Relaxed point defects in Ta12MoO33 (C2)

Each is one defect in a periodic cell, named by the atoms that it adds and removes. Nearby atoms may have rearranged, and its site needn't be the most stable one. Unless it was free, the lattice is the bulk crystal's, which may come from another functional.

Mo in place of one O atom (Mo4O98Ta36, charge +7, atomic moments summing to 0.9 μB), loosely relaxed in r2SCAN:
138
Lattice="0 11.4629 0 -11.1907 5.7315 -0.001 1.3847 5.7315 14.8555" pbc="T T T"
O -1.503 3.832 0.018
Mo -0.023 4.779 0.023
O -3.446 1.897 0.103
O -3.548 5.703 0.078
O -3.471 9.522 0.15
O -7.801 15.326 0.162
O -9.746 9.56 0.26
Ta -3.487 3.788 0.737
Ta -3.455 7.622 0.684
Ta -3.451 11.421 0.679
O -5.273 3.829 1.236
O 0.105 1.576 1.254
O -0.104 5.971 1.338
O -5.224 7.619 1.253
O 0.049 9.401 1.337
O -5.207 11.496 1.259
O -7.142 5.784 1.644
O -7.186 9.608 1.56
O -7.183 13.391 1.558
Ta -6.976 11.458 2.131
Ta -6.966 7.774 2.153
Ta -6.988 15.287 2.227
O -2.613 7.609 2.298
O -2.585 11.451 2.282
O -2.741 3.819 2.393
O -8.859 7.633 2.636
O -8.885 11.528 2.608
O -8.857 15.322 2.739
O 0.08 3.816 3.204
Ta -10.583 7.646 3.334
Ta -10.59 11.48 3.34
O 0.098 11.453 3.403
O 0.099 7.647 3.455
Ta -10.559 15.291 3.518
O -6.317 7.821 3.812
O -6.335 11.408 3.801
O -1.509 13.376 3.938
O -6.278 15.214 3.851
O -1.513 5.722 3.972
O -1.523 9.549 3.982
Ta -2.041 7.632 4.227
Ta -2.041 11.468 4.219
Ta -2.035 3.819 4.278
O -3.745 7.622 4.864
O -3.742 11.465 4.86
O -3.699 15.291 4.991
O -10.041 7.681 5.103
O -10.034 11.393 5.113
O -10.011 15.292 5.246
O -5.63 5.722 5.515
O -5.564 13.367 5.608
Ta -5.575 7.619 5.675
O -5.511 9.546 5.736
Ta -5.58 11.454 5.686
Ta -5.546 15.271 5.772
O -1.129 3.807 5.963
O -1.25 7.635 5.992
O -1.218 11.482 5.974
O -7.501 11.465 6.239
O -7.498 7.649 6.257
O -7.461 15.262 6.375
Ta -9.213 11.453 6.838
Ta -9.215 19.127 6.833
O -9.67 9.557 7.149
O -9.713 13.357 7.129
Ta -9.133 15.268 7.067
O -9.699 17.206 7.132
O -4.97 7.489 7.53
O -4.996 11.536 7.566
O -4.935 15.297 7.579
O -0.14 5.726 7.697
O -0.129 9.549 7.728
Ta -0.567 11.464 7.734
O -0.113 13.385 7.693
Ta -0.679 3.82 7.808
Ta -0.641 7.638 7.762
O -2.375 15.247 8.546
O -2.344 7.69 8.617
O -2.303 11.432 8.557
O -8.471 11.486 8.748
O -8.552 19.096 8.76
O -8.616 15.293 8.924
Ta -4.059 11.515 9.135
Ta -4.157 7.523 9.156
Ta -4.206 15.245 9.303
O -4.51 9.545 9.414
O 0.201 7.607 9.605
O 0.174 11.528 9.639
O -4.235 13.302 9.613
O -4.208 17.194 9.598
O 0.142 15.299 9.662
O -6.08 15.274 10.082
O -6.106 7.91 10.231
Ta -7.988 19.139 10.435
Ta -8.067 11.476 10.478
O -6.212 11.109 10.64
Ta -7.791 15.314 10.648
O -8.424 9.558 10.907
O -8.308 13.365 10.947
O -8.274 17.264 10.914
O -3.691 10.939 11.233
O -3.488 15.267 11.196
Ta 0.674 7.716 11.337
O -3.758 8.062 11.333
Mo -5.197 9.514 11.296
O -9.929 11.487 11.44
Ta 0.666 11.478 11.377
O -9.985 15.32 11.357
Ta 0.625 15.283 11.412
O -9.901 19.116 11.448
O -1.044 7.62 12.075
O -1.081 11.496 12.11
O -0.997 15.172 12.258
O -6.243 8.826 12.565
O -7.254 15.319 12.6
Ta -2.775 7.612 12.933
Ta -2.818 11.422 12.903
Ta -2.885 15.256 12.879
O -9.754 17.083 13.342
O -2.599 17.17 13.333
O -2.647 9.53 13.426
O -4.847 11.317 13.421
O -2.782 13.307 13.355
O -9.858 13.526 13.381
O -9.798 21.094 13.415
O -4.649 15.328 13.705
O -4.534 18.938 13.806
O -8.112 11.485 14.078
Ta -6.429 15.346 14.24
O -8.236 19.07 14.35
Ta -6.247 19.186 14.444
Ta -6.26 11.502 14.596
Mo -9.764 12.263 14.568
O -0.159 13.357 14.571
O -0.121 17.185 14.563
Mo -9.806 19.936 14.718
O -6.334 13.418 14.815
O -6.399 17.246 14.763

Mo in place of one O atom (Mo4O98Ta36, charge -1, atomic moments summing to 0.9 μB), loosely relaxed in r2SCAN:
138
Lattice="0 11.4629 0 -11.1907 5.7315 -0.001 1.3847 5.7315 14.8555" pbc="T T T"
Mo -11.185 10.266 0.017
O -3.589 1.911 0.138
O -3.392 5.693 0.131
O -3.302 9.545 0.107
O -9.663 9.182 0.201
O -9.76 13.259 0.225
O -9.824 6.122 0.346
Ta -3.408 7.613 0.639
Ta -3.28 11.468 0.569
Ta -3.44 3.786 0.67
O -5.229 3.86 1.182
O -5.16 7.618 1.222
O -5.059 11.432 1.27
O -0.278 9.523 1.417
O -0.212 5.452 1.502
O -7.113 9.548 1.485
O -7.125 13.349 1.457
O -7.235 5.722 1.556
O -0.427 2.122 1.828
Mo -0.354 11.536 1.774
Ta -6.989 7.637 2.037
Ta -6.89 11.448 2.003
Ta -6.991 15.271 2.035
O -2.64 3.788 2.325
O -2.574 7.668 2.276
O -2.403 11.413 2.288
O -8.851 11.442 2.565
O -8.873 15.142 2.582
O -8.856 7.748 2.666
O 0.096 7.615 3.32
Ta -10.491 11.476 3.412
Ta -10.519 15.272 3.428
Ta -10.514 7.692 3.514
O 0.148 3.861 3.629
O -6.323 7.641 3.707
O -6.368 11.471 3.715
O -6.348 15.267 3.71
O -1.52 5.743 3.987
O -1.45 9.552 4.035
Ta -2.001 7.643 4.219
O -1.526 13.385 4.194
Ta -2.014 3.837 4.268
Ta -1.964 11.47 4.341
O -3.764 11.455 4.74
O -3.721 7.646 4.834
O -3.746 15.322 4.842
O -9.923 11.542 5.168
O -9.977 15.502 5.173
O -10.013 7.424 5.273
O -5.64 5.736 5.466
O -5.623 9.553 5.468
O -5.605 13.377 5.478
Ta -5.583 7.644 5.642
Ta -5.56 11.464 5.637
Ta -5.592 15.288 5.649
O -1.161 7.639 5.939
O -1.263 3.888 6.028
O -1.211 11.403 6.048
O -7.467 7.653 6.334
O -7.446 11.464 6.323
O -7.477 15.286 6.286
Ta -9.149 11.471 6.996
Ta -9.166 15.304 7.005
Ta -9.157 19.104 7.045
O -9.69 9.549 7.087
O -9.667 13.395 7.106
O -9.679 17.2 7.263
O -4.912 7.635 7.423
O -4.876 11.455 7.418
O -4.908 15.293 7.428
O -0.108 5.733 7.693
O -0.117 9.554 7.725
O -0.151 13.383 7.702
Ta -0.654 3.833 7.828
Ta -0.656 7.643 7.788
Ta -0.623 11.47 7.909
O -2.353 7.644 8.487
O -2.339 11.458 8.567
O -2.335 15.292 8.559
O -8.599 11.421 8.846
O -8.543 15.301 8.824
O -8.634 19.133 8.901
Ta -4.225 7.637 9.194
Ta -4.222 11.458 9.207
Ta -4.225 15.283 9.201
O -4.187 9.545 9.387
O -4.195 13.371 9.379
O -4.168 17.193 9.387
O 0.171 7.601 9.576
O 0.124 11.523 9.717
O 0.177 15.246 9.667
O -6.082 7.622 10.01
O -6.078 11.447 10.03
O -6.062 15.304 10.021
Ta -7.813 11.464 10.587
Ta -7.804 15.289 10.576
Ta -7.802 19.08 10.617
O -8.292 13.372 10.742
O -8.306 9.542 10.875
O -8.296 17.189 10.862
O -3.475 7.632 11.136
O -3.424 15.269 11.134
O -3.509 11.464 11.161
Ta 0.699 7.647 11.342
O -9.98 15.291 11.255
O -9.948 11.455 11.365
Ta 0.757 15.285 11.4
Ta 0.663 11.455 11.491
O -9.929 19.082 11.506
O -0.947 7.647 12.199
O -0.985 11.435 12.286
O -0.888 15.265 12.266
O -7.174 15.248 12.53
O -7.311 11.496 12.577
O -7.231 19.099 12.562
Ta -2.837 7.641 12.816
Ta -2.786 15.263 12.808
Ta -3 11.442 12.883
O -9.489 13.479 13.065
O -2.682 9.534 13.345
O -2.664 13.359 13.369
O -9.605 16.919 13.374
O -2.576 17.185 13.358
O -9.581 21.013 13.406
O -4.56 15.326 13.646
O -4.654 19.071 13.616
O -4.741 11.419 13.677
Ta -6.344 15.248 14.168
Ta -6.412 19.077 14.206
Ta -6.633 11.47 14.276
O -0.129 9.209 14.618
O -0.066 13.261 14.582
O -6.241 13.366 14.713
O -6.424 17.152 14.713
O -6.522 21.009 14.737
Mo -9.764 13.364 14.817
Mo 1.38 14.249 14.795
O -0.013 17.616 14.773

Mo in place of one Ta atom (Mo7O198Ta71, charge +1), loosely relaxed in r2SCAN:
276
Lattice="11.1907 -9.5524 0.001 1.3847 -1.9105 14.8555 -11.1907 -13.3734 -0.001" pbc="T T T"
Mo -0.001 -21.978 0.002
Mo 0 -18.157 -0.001
Mo 0.001 -2.87 0.001
O -3.431 -17.21 0.127
O -3.428 -13.387 0.133
O 7.758 -11.467 0.13
O -3.428 -9.563 0.135
O 7.76 -7.654 0.134
O -3.43 -5.738 0.134
O 1.473 -19.109 0.205
O 1.475 -15.287 0.205
O -9.718 -13.376 0.206
O 1.477 -11.465 0.203
O 1.477 -7.647 0.196
O 1.474 -3.823 0.207
Ta -3.427 -19.13 0.661
Ta -3.427 -15.306 0.661
Ta 7.763 -13.388 0.663
Ta -3.428 -11.483 0.662
Ta 7.764 -9.565 0.664
Ta -3.428 -7.66 0.662
O -5.204 -15.292 1.214
O 5.986 -13.375 1.215
O -5.204 -11.47 1.215
O 5.979 -9.558 1.213
O -5.204 -7.647 1.215
O 5.985 -5.74 1.214
O -0.212 -21.013 1.456
O -0.212 -17.192 1.454
O 4.009 -15.29 1.509
O -7.183 -13.382 1.505
O -0.21 -13.368 1.452
O 4.003 -11.471 1.496
O -7.183 -9.561 1.505
O -0.205 -9.547 1.454
O 4.003 -7.649 1.495
O -0.207 -5.728 1.454
O 4.008 -3.83 1.51
O -0.212 -1.904 1.456
Ta 4.195 -17.203 2.041
Ta -6.994 -15.291 2.04
Ta 4.196 -13.383 2.042
Ta -6.996 -11.471 2.04
Ta 4.179 -9.56 1.997
Ta 4.198 -5.737 2.042
O -2.621 -19.109 2.313
O -2.619 -15.285 2.312
O -2.616 -11.461 2.312
O 8.552 -9.55 2.327
O -2.617 -7.64 2.312
O -2.619 -3.814 2.313
O 2.287 -17.197 2.591
O -8.904 -15.282 2.592
O 2.288 -13.373 2.59
O -8.905 -11.466 2.592
O 2.289 -9.553 2.585
O 2.289 -5.734 2.593
O 0.093 -22.913 3.428
Ta 0.642 -20.995 3.446
O 0.102 -19.095 3.424
Ta 0.642 -17.176 3.443
O 0.105 -15.273 3.42
Ta 0.641 -13.355 3.441
O 0.108 -11.449 3.422
Ta 0.641 -9.532 3.445
O 0.108 -7.629 3.424
Ta 0.643 -5.709 3.444
O 0.104 -3.806 3.423
Ta 0.643 -1.889 3.445
O 4.818 -17.194 3.727
O -6.372 -15.294 3.727
O 4.821 -13.358 3.73
O -6.373 -11.467 3.725
O 4.81 -9.558 3.71
O 4.821 -5.757 3.731
O -1.516 -21.007 4.008
O -1.515 -17.185 4.002
O -1.513 -13.363 4.001
O 9.675 -11.452 4.009
O -1.507 -9.543 4.002
O -1.513 -5.723 4.002
Ta -2.024 -19.094 4.248
Ta -2.023 -15.274 4.248
Ta -2.024 -11.454 4.248
Ta -2.024 -7.633 4.248
Ta -2.023 -3.812 4.249
Ta 9.168 -9.542 4.256
O -3.744 -19.096 4.846
O -3.743 -15.277 4.847
O 7.448 -13.368 4.847
O -3.743 -11.455 4.846
O -3.743 -7.637 4.846
O 7.447 -9.545 4.877
O 1.222 -21.01 5.186
O 1.222 -17.188 5.184
O 1.224 -13.366 5.181
O 1.249 -9.543 5.178
O 1.224 -5.72 5.185
O 1.222 -1.899 5.186
O -5.623 -17.195 5.494
O 5.569 -15.281 5.493
O -5.623 -13.373 5.481
O 5.579 -11.456 5.515
O -5.626 -9.552 5.483
O 5.577 -7.647 5.515
Ta 5.552 -9.551 5.55
Ta 5.596 -17.201 5.656
Ta -5.593 -15.276 5.656
Ta 5.599 -13.383 5.663
Ta -5.593 -11.462 5.655
Ta 5.6 -5.72 5.664
O -1.215 -19.097 5.99
O -1.207 -15.276 5.985
O -1.206 -11.454 5.984
O 9.968 -9.545 6.002
O -1.207 -7.637 5.985
O -1.213 -3.817 5.99
O 3.72 -17.195 6.332
O -7.471 -15.274 6.333
O 3.72 -13.374 6.329
O -7.471 -11.467 6.333
O 3.719 -5.725 6.332
O 3.741 -9.55 6.357
Ta 2.031 -21.013 7.036
Ta 2.03 -17.194 7.034
Ta -9.16 -15.276 7.035
Ta 2.029 -13.372 7.031
Ta 2.03 -9.547 7.039
Ta 2.03 -5.723 7.036
O 1.497 -19.105 7.149
O 1.503 -15.283 7.147
O 1.508 -11.457 7.146
O 1.506 -7.635 7.148
O -9.708 -13.369 7.154
O 1.498 -3.811 7.15
O 6.289 -17.191 7.433
O -4.903 -15.288 7.433
O 6.289 -13.345 7.443
O -4.902 -11.464 7.43
O 6.291 -5.762 7.443
O 6.301 -9.553 7.471
O -0.127 -21.015 7.714
O -0.128 -17.193 7.712
O -0.121 -13.368 7.708
O 11.064 -11.454 7.714
O -0.113 -9.546 7.705
O -0.127 -5.724 7.712
Ta -0.649 -19.106 7.823
Ta -0.647 -15.282 7.82
Ta -0.647 -11.459 7.819
Ta 10.536 -9.548 7.833
Ta -0.648 -7.635 7.82
Ta -0.649 -3.81 7.823
O -2.34 -19.156 8.541
O -2.339 -15.293 8.528
O 8.85 -13.316 8.539
O -2.338 -11.459 8.525
O 8.818 -9.551 8.531
O -2.338 -7.628 8.528
O 2.589 -21.014 8.872
O 2.592 -17.193 8.87
O -8.6 -15.276 8.872
O 2.599 -13.371 8.867
O 2.603 -9.547 8.87
O 2.599 -5.723 8.871
Mo 6.959 -9.552 9.118
Ta -4.209 -19.087 9.211
Ta -4.212 -15.27 9.202
Ta 6.98 -13.392 9.211
Ta -4.213 -11.463 9.201
Ta -4.213 -7.656 9.201
O 7.005 -11.368 9.339
O 7.008 -7.737 9.339
O -4.181 -17.219 9.362
O 7.009 -15.259 9.362
O -4.18 -13.378 9.375
O -4.18 -9.548 9.375
O 0.14 -22.923 9.677
O 0.163 -19.097 9.672
O 0.163 -15.277 9.671
O 0.163 -11.456 9.67
O 0.163 -7.643 9.671
O 0.162 -3.823 9.673
O 5.132 -17.177 10.011
O -6.06 -15.296 10.011
O 5.14 -13.31 10.016
O -6.062 -11.462 10.009
O 5.157 -9.55 9.982
O 5.14 -5.788 10.017
Ta 3.407 -21.01 10.607
Ta 3.407 -17.185 10.605
Ta -7.783 -15.28 10.607
Ta 3.409 -13.358 10.6
Ta 3.431 -9.546 10.599
Ta 3.411 -5.733 10.606
O 2.907 -15.274 10.847
O 2.908 -11.451 10.848
O 2.907 -7.64 10.848
O 2.901 -19.099 10.852
O -8.294 -13.369 10.851
O 2.906 -3.819 10.85
O -3.441 -19.168 11.127
O -3.432 -15.305 11.128
O 7.754 -13.317 11.125
O -3.431 -11.465 11.129
O 7.742 -9.554 11.1
O -3.432 -7.622 11.128
Ta 0.742 -22.911 11.415
O 1.278 -21.008 11.433
Ta 0.746 -19.086 11.411
O 1.284 -17.181 11.432
Ta 0.747 -15.263 11.409
O 1.291 -13.359 11.428
Ta 0.746 -11.442 11.409
O 1.3 -9.544 11.427
Ta 0.746 -7.631 11.41
O 1.291 -5.729 11.431
Ta 0.747 -3.81 11.411
O 1.281 -1.905 11.432
O -0.903 -19.104 12.258
O -0.898 -15.284 12.261
O 10.29 -13.384 12.26
O -0.898 -11.461 12.262
O 10.286 -9.56 12.262
O -0.898 -7.65 12.261
O 4.003 -21.019 12.542
O 4.005 -17.198 12.54
O -7.188 -15.283 12.542
O 4.002 -13.378 12.537
O 4.019 -9.55 12.527
O 4.006 -5.729 12.542
Ta -2.808 -19.124 12.816
Ta -2.806 -15.296 12.816
Ta 8.384 -13.37 12.816
Ta -2.807 -11.47 12.816
Ta 8.369 -9.56 12.779
Ta -2.807 -7.644 12.816
O -2.624 -21.029 13.342
O -2.622 -17.207 13.343
O 8.569 -15.286 13.345
O -2.619 -13.383 13.346
O 8.567 -11.467 13.345
O -2.621 -9.558 13.347
O 1.592 -22.925 13.4
O 1.596 -19.102 13.399
O 1.599 -15.279 13.399
O 1.6 -11.458 13.398
O 1.599 -7.637 13.399
O 1.596 -3.816 13.401
O -4.6 -19.108 13.638
O 6.591 -17.202 13.639
O -4.6 -15.29 13.637
O 6.589 -13.383 13.634
O -4.6 -11.47 13.638
O 6.59 -9.561 13.635
Ta 4.814 -17.217 14.19
Ta -6.375 -15.302 14.191
Ta 4.811 -13.401 14.184
Ta -6.376 -11.483 14.19
Ta 4.816 -9.564 14.185
Ta 4.814 -5.747 14.192
O -0.088 -21.021 14.649
O -0.087 -17.199 14.647
O -0.086 -13.375 14.647
O -0.086 -9.554 14.648
O -0.087 -5.733 14.65
O 4.815 -19.116 14.72
O -6.376 -17.204 14.721
O 4.815 -15.297 14.717
O -6.376 -13.384 14.719
O 4.819 -11.474 14.724
O 11.1 -11.47 14.659
O 4.816 -7.652 14.717
Mo 1.386 -16.246 14.853
Mo 1.387 -12.423 14.853
Mo 1.387 -8.603 14.853
